Relaxed surfaces of CuGeTeSb (P-421m)

Miller indices refer to the conventional cell with roughly a = 6.0 Å, c = 12.2 Å. A slab's termination, or an adsorbate's site, needn't be the most stable one. Unless it was free, the lattice is the bulk crystal's, which may come from another functional.

A (001) slab (4 Cu, 4 Ge, 4 Sb and 4 Te atoms), relaxed in r2SCAN+rVV10 with the first 6 atoms held:
16
Lattice="6.0079 0 0 0 6.0079 0 0 0 24.822" pbc="T T F"
Te 4.502 1.498 11.494
Te 1.506 4.51 11.494
Cu 0 3.004 12.893
Ge 3.004 0 13.063
Sb 1.399 1.605 14.44
Sb 4.609 4.403 14.44
Ge 1.947 4.951 8.127
Te 1.377 1.631 8.486
Te 4.635 4.381 8.486
Cu 3.608 0.604 9.186
Cu 2.997 3.025 9.969
Cu 0.021 6.001 9.969
Ge 3.001 3.009 16.079
Ge 0.005 6.005 16.079
Sb 4.044 1.041 17.679
Sb 1.967 4.971 17.691

A (001) slab (4 Cu, 4 Ge, 4 Sb and 4 Te atoms), relaxed in r2SCAN+rVV10:
16
Lattice="6.0079 0 0 0 6.0079 0 0 0 26.1991" pbc="T T F"
Te 4.627 1.241 8.519
Te 1.381 4.766 8.519
Cu 3.004 3.004 8.595
Cu 0 3.004 9.815
Ge 3.004 0 10.177
Sb 1.399 1.688 11.479
Sb 4.609 4.32 11.479
Ge 0 0 13.036
Ge 3.004 3.004 13.163
Sb 4.403 1.316 14.72
Sb 1.605 4.692 14.72
Ge 0 3.004 16.022
Cu 3.004 0 16.384
Cu 0 0 17.604
Te 1.623 1.762 17.68
Te 4.385 4.245 17.68

A (112) slab (12 Cu, 12 Ge, 12 Sb and 12 Te atoms), relaxed in r2SCAN+rVV10 with the first 16 atoms held:
48
Lattice="8.4964 0 0 0 14.6374 0 0 0 22.3675" pbc="T T F"
Cu 6.372 13.212 10.599
Ge 0 2.387 10.708
Ge 4.248 2.387 10.708
Ge 2.124 6.061 10.719
Cu 0 9.706 10.708
Cu 4.248 9.706 10.708
Ge 2.124 13.35 10.698
Cu 6.372 6.199 10.818
Sb 6.372 3.792 11.531
Te 2.124 10.843 11.512
Te 6.372 10.836 11.522
Sb 4.394 14.471 11.497
Sb 8.35 14.471 11.497
Te 0.006 7.338 11.63
Te 4.242 7.338 11.63
Sb 2.124 3.622 11.768
Ge 6.372 1.228 6.847
Ge 6.372 8.435 6.906
Ge 4.334 4.88 6.969
Ge 8.411 4.88 6.969
Cu 2.124 1.176 7.877
Cu 2.124 8.468 7.867
Cu 4.301 12.105 7.891
Cu 8.444 12.105 7.891
Sb 4.265 2.428 8.052
Sb 8.48 2.428 8.052
Sb 2.124 5.979 8.053
Te 4.307 9.638 8.15
Te 8.437 9.638 8.15
Te 2.124 13.328 8.06
Te 6.372 13.457 8.057
Sb 6.372 6.096 8.275
Cu 2.124 10.855 14.051
Ge 0.041 14.52 14.143
Ge 4.207 14.52 14.143
Ge 6.372 3.565 14.19
Cu 4.301 7.319 14.188
Cu 8.444 7.319 14.188
Ge 6.372 10.996 14.154
Cu 2.124 3.69 14.28
Te 2.124 8.491 14.801
Sb 2.124 1.266 15.049
Te 4.257 4.873 15.042
Te 8.488 4.873 15.042
Te 6.372 8.542 15.064
Sb 0.127 12.072 15.185
Sb 4.122 12.072 15.185
Sb 6.372 1.08 15.26

A (111) slab (12 Cu, 12 Ge, 12 Sb and 12 Te atoms), relaxed in r2SCAN+rVV10 with the first 16 atoms held:
48
Lattice="8.4964 0 0 4.2482 12.6535 0 0 0 25.7407" pbc="T T F"
Cu 4.248 9.801 11.142
Cu 8.496 9.801 11.142
Te 6.372 11.115 11.604
Te 10.621 11.111 11.615
Ge 6.372 6.298 12.148
Cu 10.621 6.458 12.205
Te 4.254 7.776 12.675
Te 8.491 7.776 12.675
Ge 4.248 2.761 13.142
Ge 8.496 2.761 13.142
Sb 2.124 4.337 13.549
Sb 6.372 4.239 13.824
Cu 6.372 11.717 14.08
Ge 10.621 11.877 14.137
Sb 4.102 0.521 14.599
Sb 8.642 0.521 14.599
Te 10.621 12.624 7.628
Te 2.124 0.073 7.762
Ge 10.621 7.539 7.891
Cu 4.243 11.439 8.039
Cu 8.502 11.439 8.039
Cu 6.372 7.825 8.712
Te 4.2 9.03 8.714
Te 8.545 9.03 8.714
Ge 4.171 4.093 8.848
Ge 8.573 4.093 8.848
Sb 6.372 5.493 9.597
Sb 2.124 5.593 9.805
Cu 6.372 0.502 10.076
Ge 2.124 0.734 10.258
Sb 4.43 2.053 10.592
Sb 8.314 2.053 10.592
Cu 4.219 8.267 15.183
Cu 8.525 8.267 15.183
Te 6.372 9.584 15.497
Te 10.621 9.662 15.56
Ge 2.124 4.86 16.177
Cu 6.372 5.005 16.223
Te 4.229 6.294 16.765
Te 8.516 6.294 16.765
Ge 4.308 1.477 17.075
Ge 8.436 1.477 17.075
Ge 6.372 11.173 17.519
Cu 10.621 11.108 17.569
Sb 6.372 2.993 17.782
Sb 2.124 2.829 17.879
Sb 4.184 12.029 18.699
Sb 8.56 12.029 18.699

A (103) slab (16 Cu, 16 Ge, 16 Sb and 16 Te atoms), relaxed in r2SCAN+rVV10:
64
Lattice="6.0079 0 0 0 21.6082 0 0 0 27.5053" pbc="T T F"
Te 4.405 6.659 7.43
Sb 0.788 17.355 7.91
Ge 5.475 19.778 7.869
Sb 1.024 0.355 8.285
Ge 3.888 4.204 8.31
Te 4.845 11.058 8.312
Cu 3.789 8.765 8.655
Cu 5.686 2.497 8.939
Te 1.349 4.442 9.014
Cu 3.796 13.177 9.147
Sb 4.699 15.588 9.149
Cu 0.001 6.651 9.382
Ge 2.765 17.396 9.756
Te 1.617 8.54 9.892
Sb 4.323 19.489 10.255
Ge 0.298 10.767 10.422
Ge 2.567 21.483 10.377
Sb 1.795 12.991 10.693
Te 4.267 1.857 10.937
Cu 2.96 4.071 10.967
Te 4.542 6.081 11.443
Ge 0.022 14.94 11.383
Cu 3.159 8.165 11.861
Sb 1.359 17.151 11.966
Cu 5.75 19.081 12.318
Sb 4.574 10.188 12.41
Te 1.263 21.098 12.652
Cu 5.843 1.566 12.916
Ge 3.121 12.39 12.943
Te 1.45 3.558 13.044
Ge 0.018 5.694 13.561
Sb 4.692 14.43 13.63
Sb 1.688 7.8 13.875
Ge 3.022 16.535 13.944
Te 4.454 18.672 14.461
Ge 0.117 9.84 14.562
Cu 2.839 20.663 14.589
Te 4.267 1.131 14.853
Sb 1.57 12.041 15.095
Cu 2.746 3.148 15.187
Sb 4.363 5.078 15.539
Cu 0.155 14.064 15.644
Ge 3.026 7.289 16.122
Te 1.539 16.148 16.062
Cu 5.964 18.158 16.538
Te 1.263 20.372 16.568
Sb 4.799 9.239 16.812
Ge 5.571 0.746 17.128
Ge 3.302 11.463 17.083
Sb 1.319 2.74 17.251
Te 4.621 13.689 17.613
Ge 5.769 4.833 17.75
Cu 3.005 15.578 18.124
Sb 1.695 6.642 18.356
Cu 0.792 9.052 18.359
Te 4.352 17.787 18.492
Cu 2.682 19.733 18.567
Cu 0.785 13.464 18.85
Sb 4.028 0.266 19.221
Te 1.841 11.171 19.194
Ge 0.884 18.026 19.195
Ge 2.471 2.452 19.636
Sb 3.792 4.874 19.595
Te 1.401 15.571 20.075

A (001) slab (4 Cu, 4 Ge, 4 Sb and 4 Te atoms), relaxed in RPBE with the first 6 atoms held:
16
Lattice="6.1764 0 0 0 6.1764 0 0 0 25.1408" pbc="T T F"
Te 4.626 1.538 11.639
Te 1.551 4.639 11.639
Cu 0 3.088 13.069
Ge 3.088 0 13.253
Sb 1.434 1.654 14.678
Sb 4.742 4.522 14.678
Ge 1.971 5.059 8.281
Te 1.445 1.653 8.556
Te 4.741 4.534 8.556
Cu 3.705 0.617 9.271
Cu 0.022 0.002 10.07
Cu 3.091 3.11 10.07
Ge 3.086 3.092 16.349
Ge 0.004 6.174 16.349
Sb 4.133 1.045 17.973
Sb 2.045 5.133 17.984

A (001) slab (4 Cu, 4 Ge, 4 Sb and 4 Te atoms), relaxed in RPBE with the first 8 atoms held:
16
Lattice="6.1764 0 0 0 6.1764 0 0 0 25.1408" pbc="T T F"
Ge 1.971 5.059 7.031
Te 1.445 1.653 7.306
Te 4.741 4.534 7.306
Cu 3.705 0.617 8.021
Cu 0.022 0.002 8.82
Cu 3.091 3.11 8.82
Te 4.626 1.538 10.389
Te 1.551 4.639 10.389
Cu 0.012 3.1 11.748
Ge 3.079 6.167 12.07
Sb 1.331 1.715 13.453
Sb 4.804 4.42 13.453
Ge 3.066 3.069 15.113
Ge 6.158 6.154 15.113
Sb 4.106 1.018 16.73
Sb 2.028 5.117 16.737

A (001) slab with H added as an adsorbate (4 Cu, 4 Ge, 1 H, 4 Sb and 4 Te atoms), relaxed in RPBE with the first 8 atoms held:
17
Lattice="6.1764 0 0 0 6.1764 0 0 0 25.1408" pbc="T T F"
Sb 4.133 1.045 5.917
Sb 2.045 5.133 5.907
Ge 3.086 3.092 7.542
Ge 0.004 6.174 7.542
Sb 1.434 1.654 9.213
Sb 4.742 4.522 9.213
Ge 3.088 0 10.638
Cu 0 3.088 10.822
Te 1.535 4.635 12.233
Te 4.749 1.466 12.287
Cu 3.163 3.091 13.604
Cu 6.159 6.137 14.083
Cu 3.524 0.785 14.655
Te 1.289 2.046 15.196
Te 4.326 4.644 15.417
Ge 1.674 5.539 15.836
H 1.602 5.762 17.397

A (001) slab with H added as an adsorbate (4 Cu, 4 Ge, 1 H, 4 Sb and 4 Te atoms), relaxed in RPBE with the first 8 atoms held:
17
Lattice="6.1764 0 0 0 6.1764 0 0 0 25.1408" pbc="T T F"
Sb 4.133 1.045 5.917
Sb 2.045 5.133 5.907
Ge 3.086 3.092 7.542
Ge 0.004 6.174 7.542
Sb 1.434 1.654 9.213
Sb 4.742 4.522 9.213
Ge 3.088 0 10.638
Cu 0 3.088 10.822
Te 1.519 4.644 12.228
Te 4.756 1.482 12.323
Cu 3.144 3.162 13.646
Cu 0.102 0.01 14.081
Cu 3.447 0.782 14.53
Te 1.299 2.071 15.241
H 0.947 5.134 15.189
Te 4.347 4.727 15.387
Ge 1.953 5.818 16.398

A (001) slab with H added as an adsorbate (4 Cu, 4 Ge, 1 H, 4 Sb and 4 Te atoms), relaxed in RPBE with the first 8 atoms held:
17
Lattice="6.1764 0 0 0 6.1764 0 0 0 25.1408" pbc="T T F"
Ge 1.971 5.059 7.031
Te 1.445 1.653 7.306
Te 4.741 4.534 7.306
Cu 3.705 0.617 8.021
Cu 0.022 0.002 8.82
Cu 3.091 3.11 8.82
Te 4.626 1.538 10.389
Te 1.551 4.639 10.389
Cu 0.015 3.103 11.838
Ge 3.082 6.17 12.013
Sb 1.443 1.671 13.433
Sb 4.759 4.532 13.433
Ge 3.079 3.128 15.102
Ge 0.04 6.167 15.102
Sb 4.677 1.589 16.75
Sb 1.453 4.541 16.735
H 3.408 0.32 16.82

A (001) slab with CO added as an adsorbate (1 C, 4 Cu, 4 Ge, 1 O, 4 Sb and 4 Te atoms), relaxed in RPBE with the first 8 atoms held:
18
Lattice="6.1764 0 0 0 6.1764 0 0 0 25.1408" pbc="T T F"
Sb 4.133 1.045 5.917
Sb 2.045 5.133 5.907
Ge 3.086 3.092 7.542
Ge 0.004 6.174 7.542
Sb 1.434 1.654 9.213
Sb 4.742 4.522 9.213
Ge 3.088 0 10.638
Cu 0 3.088 10.822
Te 1.533 4.614 12.206
Te 4.646 1.55 12.283
Cu 3.069 3.072 13.781
Cu 6.172 6.151 13.781
Te 1.433 1.628 15.281
Te 4.736 4.501 15.274
Ge 1.8 4.866 15.311
Cu 3.596 0.482 16.15
C 4.372 1.261 17.663
O 4.745 1.637 18.681

A (001) slab (4 Cu, 4 Ge, 4 Sb and 4 Te atoms), relaxed in RPBE with the first 8 atoms held:
16
Lattice="6.1764 0 0 0 6.1764 0 0 0 25.1408" pbc="T T F"
Sb 4.133 1.045 5.917
Sb 2.045 5.133 5.907
Ge 3.086 3.092 7.542
Ge 0.004 6.174 7.542
Sb 1.434 1.654 9.213
Sb 4.742 4.522 9.213
Ge 3.088 0 10.638
Cu 0 3.088 10.822
Te 4.653 1.565 12.256
Te 1.524 4.612 12.262
Cu 0.017 0.007 13.817
Cu 3.095 3.105 13.817
Cu 3.721 0.633 14.639
Te 1.449 1.65 15.339
Te 4.738 4.538 15.339
Ge 1.96 5.049 15.579
